Relaxed structures from a DFT study of GeH4 adsorbed on bare Si0.5Ge0.5(100), with buckled dimers (p(2×2))

They can include metastable forms and reference structures, such as a clean host or a free molecule. Learned potentials proposed many of the starting structures, and made any amorphous part.

A slab (Ge29H20Si28), relaxed in r2SCAN+rVV10 with the first 32 atoms held:
77
Lattice="11.0667 0 0 0 11.0667 0 0 0 27" pbc="T T F"
H 3.598 0.842 5.015
H 9.121 0.841 5.006
H 4.704 1.916 5.021
H 10.257 1.954 5.036
H 0.807 3.582 5.037
H 6.372 3.599 5.017
H 1.93 4.685 5.029
H 7.483 4.721 5.046
H 9.133 6.326 5.044
H 3.584 6.371 5
H 4.724 7.489 5.036
H 10.237 7.505 5.044
H 0.831 9.102 5.049
H 6.342 9.119 5.042
H 1.928 10.234 5.017
H 7.467 10.225 5.018
Ge 2.767 0 5.959
Ge 8.3 0 5.959
Si 0 2.767 5.959
Ge 5.533 2.767 5.959
Ge 2.767 5.533 5.959
Si 8.3 5.533 5.959
Si 0 8.3 5.959
Si 5.533 8.3 5.959
Si 1.383 1.383 7.343
Ge 6.917 1.383 7.343
Si 4.15 4.15 7.343
Ge 9.683 4.15 7.343
Si 1.383 6.917 7.343
Si 6.917 6.917 7.343
Ge 4.15 9.683 7.343
Ge 9.683 9.683 7.343
Si 2.711 2.827 8.674
Si 0.041 5.518 8.699
Ge 5.544 5.518 8.724
Ge 2.772 8.256 8.738
Si 8.244 8.323 8.688
Si 5.542 11.062 8.716
Ge 0.006 0.032 8.764
Ge 8.348 2.72 8.789
Ge 4.091 1.394 9.98
Ge 9.637 6.897 9.97
Si 1.407 9.669 10.044
Si 1.351 4.146 10.139
Si 6.945 4.135 10.061
Si 9.733 1.386 10.241
Ge 4.186 6.907 10.228
Ge 6.896 9.694 10.177
Si 2.754 11.048 11.348
Ge 5.523 2.772 11.406
Si 8.264 5.54 11.363
Ge 11.031 8.309 11.367
Si 0.043 2.767 11.585
Ge 2.718 5.51 11.617
Si 5.538 8.324 11.638
Ge 8.351 11.061 11.659
Si 1.511 1.332 12.825
Si 4.051 9.747 12.848
Ge 9.613 4.212 12.878
Si 7.035 6.926 12.861
Si 9.695 9.516 12.943
Ge 6.98 1.535 13.034
Ge 4.068 4.014 13.03
Ge 1.449 7.108 13.004
Si 4.849 0.715 13.636
Si 6.176 4.898 13.638
Si 10.392 6.324 13.648
Si 0.628 10.437 13.775
Ge 3.119 2.21 14.504
Ge 7.863 3.365 14.521
Ge 8.69 7.862 14.472
Ge 2.43 8.861 14.527
H 10.718 2.257 15.349
H 0.28 10.913 15.449
H 8.933 0.431 15.489
Ge 10.272 0.949 15.967
H 10.45 0.891 17.475

A slab (Ge29H20Si28), relaxed in r2SCAN+rVV10 with the first 32 atoms held:
77
Lattice="11.0667 0 0 0 11.0667 0 0 0 27" pbc="T T F"
H 3.598 0.842 5.015
H 9.121 0.841 5.006
H 4.704 1.916 5.021
H 10.257 1.954 5.036
H 0.807 3.582 5.037
H 6.372 3.599 5.017
H 1.93 4.685 5.029
H 7.483 4.721 5.046
H 9.133 6.326 5.044
H 3.584 6.371 5
H 4.724 7.489 5.036
H 10.237 7.505 5.044
H 0.831 9.102 5.049
H 6.342 9.119 5.042
H 1.928 10.234 5.017
H 7.467 10.225 5.018
Ge 2.767 0 5.959
Ge 8.3 0 5.959
Si 0 2.767 5.959
Ge 5.533 2.767 5.959
Ge 2.767 5.533 5.959
Si 8.3 5.533 5.959
Si 0 8.3 5.959
Si 5.533 8.3 5.959
Si 1.383 1.383 7.343
Ge 6.917 1.383 7.343
Si 4.15 4.15 7.343
Ge 9.683 4.15 7.343
Si 1.383 6.917 7.343
Si 6.917 6.917 7.343
Ge 4.15 9.683 7.343
Ge 9.683 9.683 7.343
Si 2.709 2.826 8.669
Si 0.043 5.524 8.703
Ge 5.545 5.524 8.719
Ge 2.77 8.256 8.743
Si 8.243 8.323 8.688
Si 5.541 11.061 8.718
Ge 0.005 0.03 8.762
Ge 8.348 2.717 8.789
Ge 4.108 1.42 9.978
Ge 9.654 6.925 9.979
Si 1.426 9.694 10.048
Si 1.348 4.136 10.136
Si 6.965 4.162 10.05
Si 9.724 1.367 10.241
Ge 4.183 6.898 10.23
Ge 6.886 9.678 10.178
Si 2.783 11.062 11.349
Ge 5.565 2.79 11.382
Si 8.296 5.55 11.362
Ge 0.006 8.325 11.392
Si 0.041 2.745 11.573
Ge 2.739 5.47 11.616
Si 5.536 8.301 11.65
Ge 8.336 11.039 11.662
Si 1.488 1.315 12.837
Si 4.025 9.725 12.839
Ge 9.591 4.145 12.876
Si 7.02 6.87 12.864
Ge 6.919 1.515 12.975
Ge 4.067 3.956 13.033
Ge 1.441 7.043 13
Si 9.644 9.496 12.994
Si 6.183 4.816 13.633
Si 0.651 10.342 13.601
Si 10.397 6.231 13.653
Si 4.864 0.614 13.814
Ge 7.863 3.267 14.522
Ge 8.699 7.765 14.47
Ge 2.386 8.845 14.472
Ge 3.08 2.2 14.553
H 5.85 8.795 15.365
H 5.204 0.13 15.485
H 7.616 10.63 15.603
Ge 6.264 10.093 16.019
H 6.031 10.122 17.521

A slab (Ge29H20Si28), relaxed in r2SCAN+rVV10 with the first 32 atoms held:
77
Lattice="11.0667 0 0 0 11.0667 0 0 0 27" pbc="T T F"
H 3.598 0.842 5.015
H 9.121 0.841 5.006
H 4.704 1.916 5.021
H 10.257 1.954 5.036
H 0.807 3.582 5.037
H 6.372 3.599 5.017
H 1.93 4.685 5.029
H 7.483 4.721 5.046
H 9.133 6.326 5.044
H 3.584 6.371 5
H 4.724 7.489 5.036
H 10.237 7.505 5.044
H 0.831 9.102 5.049
H 6.342 9.119 5.042
H 1.928 10.234 5.017
H 7.467 10.225 5.018
Ge 2.767 0 5.959
Ge 8.3 0 5.959
Si 0 2.767 5.959
Ge 5.533 2.767 5.959
Ge 2.767 5.533 5.959
Si 8.3 5.533 5.959
Si 0 8.3 5.959
Si 5.533 8.3 5.959
Si 1.383 1.383 7.343
Ge 6.917 1.383 7.343
Si 4.15 4.15 7.343
Ge 9.683 4.15 7.343
Si 1.383 6.917 7.343
Si 6.917 6.917 7.343
Ge 4.15 9.683 7.343
Ge 9.683 9.683 7.343
Si 2.712 2.825 8.673
Si 0.043 5.524 8.702
Ge 5.542 5.517 8.722
Ge 2.77 8.256 8.743
Si 8.241 8.324 8.683
Si 5.54 11.061 8.719
Ge 0.008 0.038 8.76
Ge 8.348 2.717 8.79
Ge 4.106 1.413 9.986
Ge 9.653 6.928 9.969
Si 1.425 9.7 10.043
Si 1.35 4.137 10.139
Si 6.961 4.152 10.056
Si 9.731 1.375 10.242
Ge 4.178 6.892 10.23
Ge 6.886 9.678 10.175
Si 8.291 5.552 11.346
Ge 5.556 2.778 11.406
Ge 0.01 8.333 11.367
Si 2.78 11.06 11.365
Si 0.039 2.759 11.584
Ge 2.723 5.48 11.628
Si 5.541 8.289 11.64
Ge 8.353 11.031 11.648
Si 1.485 1.32 12.85
Ge 9.579 4.187 12.851
Si 7.029 6.873 12.858
Si 4.038 9.692 12.856
Ge 6.977 1.492 13.02
Ge 4.072 3.977 13.046
Ge 1.387 7.069 12.956
Si 9.646 9.483 12.98
Si 4.861 0.647 13.64
Si 6.197 4.827 13.638
Si 0.646 10.338 13.6
Si 10.401 6.214 13.822
Ge 3.148 2.15 14.512
Ge 7.896 3.291 14.52
Ge 8.636 7.829 14.517
Ge 2.362 8.825 14.474
H 0.302 3.32 15.482
H 10.764 5.733 15.514
H 2.101 5.125 15.604
Ge 0.746 4.639 16.075
H 0.558 4.727 17.581

A slab (Ge29H20Si28), relaxed in r2SCAN+rVV10 with the first 32 atoms held:
77
Lattice="11.0667 0 0 0 11.0667 0 0 0 27" pbc="T T F"
H 3.598 0.842 5.015
H 9.121 0.841 5.006
H 4.704 1.916 5.021
H 10.257 1.954 5.036
H 0.807 3.582 5.037
H 6.372 3.599 5.017
H 1.93 4.685 5.029
H 7.483 4.721 5.046
H 9.133 6.326 5.044
H 3.584 6.371 5
H 4.724 7.489 5.036
H 10.237 7.505 5.044
H 0.831 9.102 5.049
H 6.342 9.119 5.042
H 1.928 10.234 5.017
H 7.467 10.225 5.018
Ge 2.767 0 5.959
Ge 8.3 0 5.959
Si 0 2.767 5.959
Ge 5.533 2.767 5.959
Ge 2.767 5.533 5.959
Si 8.3 5.533 5.959
Si 0 8.3 5.959
Si 5.533 8.3 5.959
Si 1.383 1.383 7.343
Ge 6.917 1.383 7.343
Si 4.15 4.15 7.343
Ge 9.683 4.15 7.343
Si 1.383 6.917 7.343
Si 6.917 6.917 7.343
Ge 4.15 9.683 7.343
Ge 9.683 9.683 7.343
Si 2.711 2.825 8.673
Si 0.043 5.524 8.702
Ge 5.542 5.517 8.722
Ge 2.77 8.256 8.743
Si 8.241 8.324 8.683
Si 5.54 11.061 8.719
Ge 0.008 0.038 8.76
Ge 8.349 2.717 8.79
Ge 4.106 1.413 9.986
Ge 9.654 6.929 9.969
Si 1.426 9.7 10.043
Si 1.349 4.137 10.138
Si 6.962 4.153 10.056
Si 9.731 1.375 10.242
Ge 4.178 6.891 10.23
Ge 6.886 9.677 10.175
Si 8.292 5.552 11.346
Ge 5.557 2.778 11.406
Ge 0.01 8.334 11.367
Si 2.781 11.061 11.366
Si 0.039 2.759 11.584
Ge 2.722 5.479 11.628
Si 5.541 8.288 11.64
Ge 8.353 11.03 11.648
Si 1.484 1.319 12.849
Ge 9.578 4.186 12.851
Si 7.029 6.872 12.858
Si 4.038 9.69 12.856
Ge 6.976 1.491 13.019
Ge 4.071 3.976 13.046
Ge 1.385 7.068 12.956
Si 9.645 9.481 12.98
Si 4.861 0.645 13.64
Si 6.197 4.825 13.638
Si 0.645 10.337 13.598
Si 10.4 6.212 13.824
Ge 3.147 2.148 14.512
Ge 7.895 3.289 14.52
Ge 8.636 7.827 14.517
Ge 2.361 8.824 14.473
H 0.307 3.319 15.454
H 10.769 5.731 15.515
H 2.107 5.123 15.584
Ge 0.757 4.631 16.058
H 0.579 4.702 17.567
